Relaxed structures: amorphous Sb28Ge16Se29Te27

A learned potential made each cell by melting and quenching, and DFT then relaxed it at 0 K.

A cell of the glass, with its volume free (16 Ge, 28 Sb, 29 Se and 27 Te atoms), relaxed in r2SCAN+rVV10:
100
Lattice="14.6326 0 0 0 14.6326 0 0 0 14.6326" pbc="T T T"
Te 2.137 1.447 0.128
Ge 8.595 1.536 0.259
Ge 6.273 9.653 0.285
Sb 10.835 4.852 0.434
Se 8.696 13.825 0.493
Te 5.391 7.156 0.624
Sb 14.236 2.503 0.693
Te 6.181 2.131 0.84
Sb 14.155 6.421 1.053
Se 11.31 12.106 1.122
Se 0.113 13.36 1.064
Sb 6.237 13.79 1.345
Se 10.421 2.465 1.479
Sb 9.942 9.833 1.62
Te 1.266 8.506 1.807
Sb 3.37 4.486 2.047
Sb 13.573 11.282 2.075
Ge 13.821 0.452 2.455
Te 7.064 10.797 2.474
Te 9.07 6.856 2.573
Te 3.384 12.14 2.619
Te 0.734 4.163 2.923
Sb 3.74 7.351 2.93
Sb 7.121 4.575 3.404
Sb 11.389 14.142 3.462
Ge 3.936 0.584 3.601
Se 6.617 14.376 3.833
Se 11.946 4.86 4.166
Te 0.984 0.953 4.389
Te 4.448 3.328 4.398
Se 12.25 8.705 4.365
Ge 10.699 6.931 4.518
Sb 1.677 10.938 4.512
Se 13.157 12.499 4.486
Se 9.601 11.722 4.702
Ge 5.379 12.236 4.695
Se 5.923 6.425 4.865
Te 8.283 2.979 5.443
Sb 14.515 5.993 5.573
Sb 7.559 8.358 5.633
Se 3.703 9.852 5.677
Ge 10.832 3.41 5.794
Ge 1.454 13.379 5.799
Te 11.822 0.999 5.926
Sb 11.371 10.593 6.202
Te 3.943 14.241 6.162
Ge 8.943 13.535 6.41
Se 9.478 6.757 6.544
Te 2.541 6.193 6.692
Sb 14.187 3.452 6.935
Se 7.095 11.94 7.073
Te 0.251 9.618 7.349
Sb 13.082 7.385 7.748
Se 11.798 4.309 7.827
Ge 2.864 8.781 7.785
Se 6.198 8.404 7.86
Sb 5.74 5.618 8.041
Te 0.035 13.696 8.043
Se 10.665 12.732 8.303
Te 4.542 2.75 8.381
Sb 9.443 10.344 8.574
Se 7.984 0.662 8.695
Sb 1.484 4.526 8.884
Sb 6.101 13.477 8.892
Se 8.159 5.064 8.991
Te 3.212 11.565 9.328
Ge 8.699 7.532 9.464
Sb 2.181 0.018 9.881
Se 11.293 1.475 9.916
Te 14.075 6.1 9.99
Sb 11.845 9.441 9.955
Sb 0.435 11.212 10.063
Ge 9.649 14.192 10.238
Sb 6.263 2.321 10.45
Ge 5.262 6.24 10.654
Se 0.694 2.102 10.801
Se 10.746 7.285 10.904
Se 3.18 7.274 10.983
Sb 5.098 10.276 11.11
Te 7.116 12.289 11.275
Ge 13.239 14.016 11.366
Se 7.124 7.524 11.567
Te 4.521 0.592 12.007
Sb 8.333 5.048 12.007
Te 0.319 9.016 12.058
Te 11.749 11.586 12.062
Ge 11.203 2.035 12.208
Te 1.164 13.209 12.185
Sb 2.699 2.808 12.35
Se 5.668 4.449 12.261
Se 8.81 1.934 12.538
Se 11.759 4.297 12.604
Se 12.431 0.465 13.51
Sb 2.568 7.89 13.583
Se 1.012 5.659 13.688
Te 8.626 9.593 13.744
Ge 13.5 10.463 13.818
Te 4.176 10.878 13.767
Te 12.022 8.301 14.491
Se 8.358 5.374 14.577

A cell of the glass, with its volume free (16 Ge, 28 Sb, 29 Se and 27 Te atoms), relaxed in r2SCAN+rVV10:
100
Lattice="14.755 0 0 0 14.755 0 0 0 14.755" pbc="T T T"
Se 8.326 12.828 0.024
Te 11.103 8.771 0.124
Ge 9.57 6.382 0.186
Sb 10.306 1.605 0.493
Se 2.618 7.681 0.494
Ge 10.544 13.664 0.504
Se 6.171 0.852 1.015
Te 13.47 1.022 1.227
Se 11.293 4.991 1.305
Sb 13.387 7.619 1.422
Te 4.006 11.258 1.422
Se 4.561 4.459 1.453
Sb 4.827 8.421 1.546
Sb 14.505 10.262 1.775
Ge 0.731 14.231 1.856
Te 3.056 0.462 2.349
Te 0.766 4.956 2.492
Te 8.061 6.937 2.48
Sb 6.976 4.319 2.594
Se 11.335 12.763 2.594
Te 9.772 1.533 3.287
Te 9.015 10.256 3.258
Sb 13.493 3.26 3.422
Ge 12.136 0.174 3.57
Se 0.061 12.941 3.728
Te 6.509 13.274 3.678
Te 1.454 9.226 3.802
Te 12.106 8.103 3.878
Sb 2.549 3.287 4.224
Sb 2.474 11.837 4.364
Sb 5.978 1.255 4.502
Se 0.447 1.819 4.743
Sb 10.145 5.222 4.718
Sb 9.2 12.703 4.676
Se 5.971 4.698 4.908
Sb 7.506 8.784 5.133
Sb 14.186 6.83 5.291
Se 4.778 10.305 5.34
Ge 13.949 10.437 5.632
Te 12.568 4.559 6.142
Te 3.741 0.856 6.187
Ge 5.681 12.439 6.23
Te 2.41 5.241 6.263
Se 11.981 12.039 6.254
Te 9.492 7.254 6.644
Te 7.805 1.182 6.677
Sb 8.118 4.34 6.713
Se 0.997 11.987 6.8
Te 8.052 11.083 6.992
Sb 13.462 14.261 6.953
Se 11.19 0.758 7.178
Te 13.458 8.424 7.546
Se 2.539 8.501 7.504
Ge 4.907 9.382 7.765
Ge 5.683 0.179 8.11
Se 0.149 1.998 8.162
Sb 4.016 3.878 8.163
Ge 1.983 10.565 8.471
Te 5.556 6.223 8.586
Sb 10.736 12.513 8.689
Sb 12.192 2.612 8.808
Se 4.099 11.566 8.831
Sb 0.569 6.436 9.013
Se 9.57 3.724 9.103
Ge 10.623 5.957 9.182
Ge 8.383 9.164 9.61
Te 13.295 13.339 9.673
Se 2.633 0.149 10.109
Te 10.969 10.059 10.146
Te 6.255 1.957 10.172
Sb 6.653 12.632 10.241
Ge 1.106 2.002 10.29
Se 0.599 10.421 10.394
Te 2.393 4.334 10.54
Te 13.195 5.182 10.468
Ge 1.267 8.177 10.979
Sb 6.64 5.338 11.081
Te 9.197 13.816 11.072
Sb 12.161 1.011 11.31
Te 8.982 7.012 11.271
Se 3.598 8.51 11.375
Se 7.065 10.358 11.408
Ge 4.455 0.705 11.541
Se 14.509 1.668 12.208
Te 10.651 3.477 12.426
Se 5.258 13.345 12.366
Sb 12.352 7.315 12.483
Sb 9.727 11.515 12.703
Sb 4.478 6.55 12.855
Se 0.148 7.703 13.07
Se 3.44 1.928 13.369
Se 11.963 12.647 13.616
Se 7.292 3.598 13.717
Sb 7.897 0.786 13.793
Sb 12.709 4.715 13.873
Se 6.209 8.02 14.089
Se 1.174 13.215 14.48
Sb 1.878 10.198 14.556
Ge 5.319 2.796 14.686
Ge 3.594 14.019 14.744

A cell of the glass, with its volume free (16 Ge, 28 Sb, 29 Se and 27 Te atoms), relaxed in r2SCAN+rVV10:
100
Lattice="14.7731 0 0 0 14.7731 0 0 0 14.7731" pbc="T T T"
Te 10.725 6.424 0.032
Se 9.883 10.616 0.066
Se 5.802 13.173 0.055
Te 5.062 9.232 0.355
Te 3.604 4.881 0.55
Te 14.674 6.529 0.742
Ge 9.139 8.435 0.732
Te 2.466 0.654 0.777
Se 12.771 2.233 0.811
Se 13.879 10.471 0.974
Sb 7.721 0.333 1.088
Sb 0.5 12.693 1.287
Ge 1.115 9.044 1.481
Se 6.957 6.024 1.628
Se 9.157 2.626 1.873
Ge 12.484 5.33 1.885
Te 3.033 11.6 1.893
Ge 10.15 11.549 2.253
Sb 5.264 3.284 2.36
Se 11.74 13.26 2.454
Ge 13.785 1.465 2.94
Sb 6.138 10.032 2.889
Te 0.9 3.546 3.005
Se 8.146 12.55 3.095
Sb 8.385 8.054 3.246
Se 6.165 0.462 3.278
Sb 3.038 1.751 3.582
Sb 3.109 7.11 3.705
Se 10.513 9.79 3.814
Sb 13.278 11.163 3.943
Se 0.34 13.061 3.932
Te 0.359 8.856 4.076
Sb 10.379 4.519 4.336
Te 12.251 6.624 4.327
Ge 2.271 11.135 4.497
Sb 8.34 1.012 4.648
Te 5.387 5.584 4.591
Se 4.337 9.181 4.678
Te 12.181 2.414 5.07
Sb 9.098 12.103 5.584
Ge 14.153 4.484 5.681
Te 4.117 13.226 5.788
Se 7.124 2.904 5.932
Se 3.382 2.59 6.227
Te 1.874 6.496 6.218
Se 7.32 10.361 6.392
Ge 3.935 4.916 6.63
Ge 9.008 4.163 6.744
Se 13.619 11.184 6.724
Se 8.027 14.225 6.703
Ge 1.05 2.843 7.049
Ge 13.279 8.756 7.083
Te 0.429 0.268 7.298
Te 10.482 8.458 7.348
Sb 4.995 11.17 7.564
Te 7.623 6.154 7.819
Ge 2.662 13.863 7.92
Se 13.25 4.856 8.051
Sb 11.241 11.774 8.161
Te 10.184 2.738 8.617
Se 2.183 11.717 8.884
Sb 5.171 5.164 9.022
Se 11.998 14.088 9
Se 4.352 7.616 9.146
Se 1.895 3.632 9.207
Sb 6.33 13.238 9.202
Sb 8.49 9.345 9.278
Sb 0.527 5.855 9.371
Te 4.233 0.427 9.474
Se 13.992 8.972 9.46
Sb 11.552 6.599 9.758
Se 8.991 11.792 9.787
Ge 12.217 10.341 10.27
Sb 9.269 4.736 10.421
Sb 14.21 13.651 10.433
Se 5.56 11.692 11.248
Ge 2.876 11.444 11.331
Sb 10.338 0.744 11.545
Te 10.419 8.713 11.457
Te 7.435 0.535 11.617
Te 13.593 5.461 11.734
Sb 4.084 7.887 11.792
Te 13.58 1.184 11.99
Se 2.614 5.8 12.029
Te 13.062 11.779 12.25
Se 2.585 2.365 12.268
Te 6.939 6.492 12.291
Te 1.5 9.258 12.36
Te 10.58 3.392 12.632
Ge 4.398 4.152 12.621
Se 1.881 13.208 12.667
Sb 7.426 12.735 12.888
Sb 3.935 0.135 13.058
Sb 13.78 7.906 13.209
Se 10.284 14.363 13.896
Te 6.094 2.186 14.486
Sb 12.827 14.636 14.462
Ge 7.006 7.628 14.588
Sb 1.408 3.12 14.663
Sb 8.456 4.24 14.756

A cell of the glass, with its volume free (16 Ge, 28 Sb, 29 Se and 27 Te atoms), relaxed in r2SCAN+rVV10:
100
Lattice="14.6677 0 0 0 14.6677 0 0 0 14.6677" pbc="T T T"
Ge 5.281 5.702 0.092
Se 8.415 7.468 0.079
Se 11.143 13.787 0.123
Te 7.516 0.105 0.273
Sb 1.388 5.829 0.302
Sb 8.973 12.299 0.643
Te 8.906 3.356 0.724
Se 11.993 5.922 0.952
Sb 5.172 13.062 1.001
Ge 9.615 5.785 1.261
Sb 12.828 12.018 1.371
Te 0.262 9.467 1.561
Sb 3.361 9.736 1.568
Te 11.004 9.819 1.609
Te 6.415 10.295 1.557
Ge 14.504 2.777 2.203
Se 12.166 2.274 2.271
Se 1.087 0.759 2.359
Se 4.851 1.924 2.446
Se 5.868 6.129 2.367
Te 2.515 12.29 2.779
Ge 3.463 6.09 2.964
Se 9.406 6.008 3.636
Se 11.906 13.009 3.708
Ge 2.941 1.303 3.821
Se 9.102 1.573 3.753
Se 0.437 4.425 3.81
Sb 11.944 5.229 3.839
Se 7.769 13.084 3.941
Se 3.452 8.505 3.95
Sb 6.238 3.337 4.091
Ge 14.384 13.167 4.124
Se 8.208 9.04 4.239
Sb 6.427 10.926 4.537
Sb 11.537 1.183 4.573
Sb 0.72 8.318 4.601
Sb 3.845 13.69 4.881
Te 12.208 7.79 5.139
Te 4.132 4.851 5.36
Ge 8.037 0.259 5.464
Sb 1.842 3.015 5.608
Te 0.25 10.812 5.888
Te 14.341 0.401 6.108
Se 6.098 1.531 6.111
Se 11.5 3.668 6.092
Sb 9.049 4.681 6.449
Ge 8.405 8.464 6.538
Te 1.603 7.225 7.138
Se 4.08 10.712 7.145
Ge 12.577 10.17 7.239
Sb 1.947 13.686 7.157
Se 9.605 0.444 7.277
Sb 10.565 7.065 7.377
Te 6.498 6.951 7.482
Se 8.173 10.648 7.514
Se 3.137 1.291 7.928
Te 14.57 3.99 8.315
Ge 2.362 9.492 8.326
Se 4.929 4.111 8.873
Sb 5.993 10.418 8.966
Te 13.086 12.217 8.979
Se 13.318 8.533 9.068
Te 6.308 13.3 9.124
Sb 9.154 13.277 9.13
Te 9.002 4.142 9.345
Ge 1.409 2.146 9.39
Sb 12.554 2.225 9.387
Sb 6.746 2.302 9.457
Ge 8.229 6.823 9.597
Se 14.473 0.48 9.88
Ge 2.247 6.475 10.06
Sb 0.623 10.638 10.086
Se 3.408 8.621 10.344
Te 2.354 12.891 10.546
Sb 11.525 9.647 10.63
Sb 12.939 5.732 10.772
Te 9.484 0.66 11.095
Sb 4.193 4.869 11.231
Se 6.446 6.895 11.318
Se 2.304 2.792 11.497
Ge 3.945 0.794 11.552
Se 12.499 3.352 11.757
Te 10.897 7.206 12.108
Te 6.189 2.306 12.258
Te 0.536 6.762 12.273
Sb 12.092 13.394 12.345
Ge 7.197 14.23 12.267
Te 8.789 11.416 12.621
Sb 9.148 3.98 12.686
Te 13.299 10.802 12.767
Sb 6.317 9.925 12.999
Ge 7.335 5.783 13.301
Se 4.839 12.013 13.264
Sb 1.653 12.733 13.32
Te 14.293 0.036 13.581
Te 3.785 7.728 13.963
Te 3.246 0.315 14.143
Sb 12.71 8.329 14.58
Se 14.569 3.557 14.658
Te 3.355 3.909 14.661

A cell of the glass, with its volume free (16 Ge, 28 Sb, 29 Se and 27 Te atoms), relaxed in r2SCAN+rVV10:
100
Lattice="14.7485 0 0 0 14.7485 0 0 0 14.7485" pbc="T T T"
Te 2.865 0.485 0.027
Sb 0.167 4.993 0.08
Te 4.612 11.085 0.176
Sb 4.258 6.239 0.283
Se 6.335 7.985 0.268
Se 5.514 3.99 0.443
Se 1.116 7.503 0.576
Sb 12.428 8.013 0.619
Te 9.079 2.528 0.798
Te 0.17 11.293 0.826
Te 9.666 8.437 1.159
Te 12.247 5.321 1.355
Se 1.504 3.369 1.753
Sb 9.316 14.665 1.825
Sb 11.904 11.495 1.93
Sb 4.99 0.781 2.023
Se 14.691 14.581 2.191
Se 7.795 11.585 2.33
Sb 13.603 2.152 2.595
Ge 1.93 7.507 2.808
Se 3.996 6.3 2.904
Se 4.283 13.243 2.975
Te 13.014 9.216 3.187
Ge 12.967 13.472 3.448
Se 2.221 9.758 3.46
Ge 9.723 11.138 3.67
Se 7.531 0.218 3.823
Te 11.279 0.74 3.88
Sb 10.474 6.851 3.886
Se 0.186 6.42 3.986
Ge 6.408 12.732 4.023
Se 3.653 1.908 4.25
Sb 2.042 3.967 4.284
Te 8.461 5.049 4.58
Se 6.023 9.252 4.627
Se 14.318 2.918 4.971
Se 9.243 9.005 4.984
Ge 3.779 9.332 5.225
Ge 13.991 13.268 5.713
Sb 6.393 2.102 5.758
Te 9.974 12.374 5.97
Ge 6.512 11.228 6.144
Sb 11.495 9.694 6.302
Se 14.344 10.949 6.309
Sb 1.534 14.522 6.288
Te 12.063 6.645 6.388
Se 3.337 7.297 6.353
Sb 0.695 7.266 6.488
Ge 9.98 4.415 6.719
Te 3.763 11.485 6.658
Se 5.578 14.629 6.894
Se 8.742 2.105 7.04
Se 12.401 14.406 7.097
Sb 14.316 1.391 7.641
Se 5.51 4.018 7.64
Te 1.028 4.786 7.757
Se 8.592 5.861 8.415
Sb 7.703 14.338 8.385
Ge 14.652 11.392 8.663
Te 7.147 9.42 8.906
Sb 1.786 13.324 8.906
Te 11.044 9.501 9.131
Se 12.339 3.777 9.26
Sb 4.3 9.633 9.269
Sb 7.442 3.386 9.367
Te 0.689 9.022 9.435
Sb 3.617 4.793 9.482
Sb 12.476 6.438 9.569
Ge 7.121 11.942 9.65
Sb 12.223 12.079 9.69
Te 3.048 2.038 9.99
Se 10.503 0.755 10.128
Te 14.447 0.008 10.292
Se 6.5 0.795 10.368
Ge 9.93 6.123 10.398
Se 4.877 11.874 10.53
Sb 0.586 2.92 11.129
Ge 11.316 2.752 11.156
Te 6.035 5.047 11.391
Te 8.849 12.085 11.704
Se 9.529 4.212 11.841
Te 3.848 8.327 11.948
Te 9.096 8.041 11.991
Ge 0.153 9.053 12.049
Se 1.996 11.94 12.103
Ge 9.479 14.595 12.099
Te 12.873 10.956 12.239
Te 13.631 6.656 12.251
Te 2.348 4.858 12.502
Sb 4.601 3.029 12.884
Ge 5.987 9.668 12.974
Sb 7.662 1.551 13.198
Sb 4.315 13.358 13.244
Sb 14.674 12.943 13.369
Se 14.703 2.072 13.571
Ge 2.199 9.918 13.675
Sb 12.089 2.309 13.765
Te 11.471 14.278 13.847
Sb 8.424 6.516 14.248
Te 6.872 14.005 14.647

A cell of the glass, with its volume free (16 Ge, 28 Sb, 29 Se and 27 Te atoms), relaxed in r2SCAN+rVV10:
100
Lattice="14.5987 0 0 0 14.5987 0 0 0 14.5987" pbc="T T T"
Te 7.964 1.472 0.223
Te 0.827 11.709 0.341
Te 0.291 4.593 0.4
Se 3.573 9.43 0.422
Ge 6.918 3.94 0.69
Se 13.297 0.724 0.772
Sb 3.489 5.567 0.983
Te 11.093 11.95 1.036
Te 7.578 9.737 1.195
Se 12.647 8.158 1.409
Te 10.924 3.987 1.797
Sb 0.787 2.044 1.865
Se 5.637 6.756 1.966
Sb 3.35 13.338 2.017
Sb 13.775 12.907 2.4
Sb 9.897 1.262 2.478
Se 3.366 3.625 2.739
Sb 13.444 5.75 2.7
Se 8.524 13.126 2.915
Te 5.191 0.717 2.964
Sb 6.588 4.676 3.321
Se 4.724 11.52 3.327
Te 1.502 7.035 3.471
Sb 11.85 9.356 3.538
Te 8.868 6.302 3.78
Te 1.301 14.197 3.904
Se 14.003 10.738 4.13
Te 14.175 3.322 4.375
Sb 6.39 13.244 4.437
Te 8.158 2.074 4.551
Se 11.773 13.952 4.552
Sb 4.874 8.381 4.658
Ge 10.034 12.168 4.711
Sb 2.072 4.596 4.878
Te 7.43 9.692 5.003
Te 12.526 7.284 5.451
Ge 3.335 1.186 5.811
Ge 0.499 8.315 5.818
Ge 2.372 11.514 6.146
Te 5.424 6.059 6.225
Se 11.06 3.925 6.257
Sb 13.413 12.774 6.34
Sb 8.621 5.354 6.457
Ge 10.235 1.455 6.578
Se 5.253 2.442 6.843
Se 3.845 9.494 6.879
Te 8.617 13.164 7.051
Se 1.052 6.238 7.196
Se 11.84 10.954 7.289
Sb 9.376 8.08 7.434
Sb 6.303 10.677 7.407
Te 3.902 13.532 7.356
Se 1.632 2.384 7.454
Sb 12.873 3.765 8.166
Te 12.487 0.152 8.352
Ge 3.661 3.378 8.383
Te 0.874 10.901 8.351
Sb 3.691 6.192 8.625
Sb 13.513 6.565 8.75
Ge 9.498 2.335 8.926
Se 7.262 8.731 8.87
Sb 10.661 12.686 9.004
Sb 6.844 0.046 9.221
Sb 1.693 0.033 9.335
Te 7.34 3.81 9.386
Se 10.437 7.082 9.669
Ge 3.236 10.731 9.682
Se 11.167 3.579 10.132
Ge 3.336 1.95 10.395
Se 6.355 12.331 10.351
Se 9.184 0.416 10.459
Se 0.218 5.281 10.688
Sb 10.751 9.491 10.675
Ge 7.468 6.118 10.88
Te 2.257 8.495 10.884
Se 5.01 5.696 10.98
Te 13.566 9.144 11.018
Te 14.339 1.467 11.162
Te 2.416 12.669 11.511
Te 5.574 1.255 11.654
Se 12.576 12.493 12.043
Ge 4.914 13.309 12.005
Se 5.969 9.365 12.147
Sb 1.793 2.975 12.335
Se 8.822 12.433 12.62
Sb 14.126 6.777 12.727
Sb 9.285 3.015 12.763
Sb 4.104 7.675 12.835
Se 11.715 5.862 12.964
Se 10.24 8.795 13.13
Ge 10.847 13.726 13.418
Ge 0.105 14.159 13.45
Te 8.308 5.564 13.701
Sb 12.056 3.385 13.832
Sb 13.003 10.541 13.793
Ge 9.267 10.73 14.134
Te 2.521 0.88 14.179
Se 4.822 3.722 14.189
Ge 5.563 10.343 14.287
Se 5.558 12.764 14.257
